Relaxed structures from a DFT study of the aqueous cleavage of the Y-O bond of Y(OH)F(H2O)-OY(OH)2(H2O) (a cluster model of Y2O3) by acid hydrolysis with H3O⁺; 3 further explicit waters, hydrolysis

They can include metastable forms and fragments. Learned potentials proposed many of the starting structures.

The reactants' complex (1 F, 16 H, 10 O and 2 Y atoms, charge +1, singlet), relaxed in B3LYP-D4 in a continuum of water:
29
pbc="F F F"
O -4.391 -0.107 0.7
Y -2.359 0.055 0.082
O -1.276 1.969 0.215
O -1.811 -0.97 -1.796
O -0.897 -1.024 1.37
Y 1.257 -1.14 0.735
O 1.836 0.471 2.347
O 3.284 -1.15 -0.552
F 2.085 -2.706 1.859
O 0.022 2.382 2.492
O 1.015 0.838 -0.57
O 0.297 -2.338 -1.058
O 0.188 0.257 -3.102
H -5.02 0.472 1.147
H -1.547 2.782 -0.234
H 3.802 -1.963 -0.666
H -2.452 -1.453 -2.336
H 1.179 1.227 2.446
H -1.105 -1.184 2.302
H 3.32 -0.689 -1.405
H -0.495 2.293 1.635
H 2.056 0.173 3.243
H 0.4 3.274 2.477
H 0.836 0.661 -1.529
H 0.224 1.379 -0.278
H -0.545 -1.885 -1.4
H 0.855 -2.499 -1.834
H -0.631 -0.168 -2.718
H -0.125 1.043 -3.574

The products' complex (1 F, 16 H, 10 O and 2 Y atoms, charge +1, singlet), relaxed in B3LYP-D4 in a continuum of water:
29
pbc="F F F"
O -2.075 -0.82 1.081
Y -1.707 1.347 0.777
O -3.088 2.583 1.757
O 0.398 1.744 1.332
O -1.767 1.617 -1.394
Y 1.308 -0.808 -1.254
O 1.391 -0.711 1.095
O 1.738 1.506 -0.882
F 1.8 -2.282 -2.65
O -0.339 -2.184 2.578
O 3.698 -0.78 -1.046
O -0.609 -2.009 -0.689
O -0.112 0.268 -2.753
H -2.98 -1.157 1.135
H -3.747 3.102 2.227
H 1.446 2.119 -1.573
H 0.687 2.361 2.019
H 0.849 -1.332 1.649
H -2.258 2.301 -1.869
H 1.248 1.77 -0.034
H -0.349 -1.891 3.501
H 1.077 0.204 1.357
H -1.077 -1.68 2.127
H 4.196 -1.61 -1.113
H 4.091 -0.294 -0.303
H -1.15 -2.33 -1.426
H -1.249 -1.572 -0.022
H -0.596 -0.305 -3.368
H -0.825 0.843 -2.256
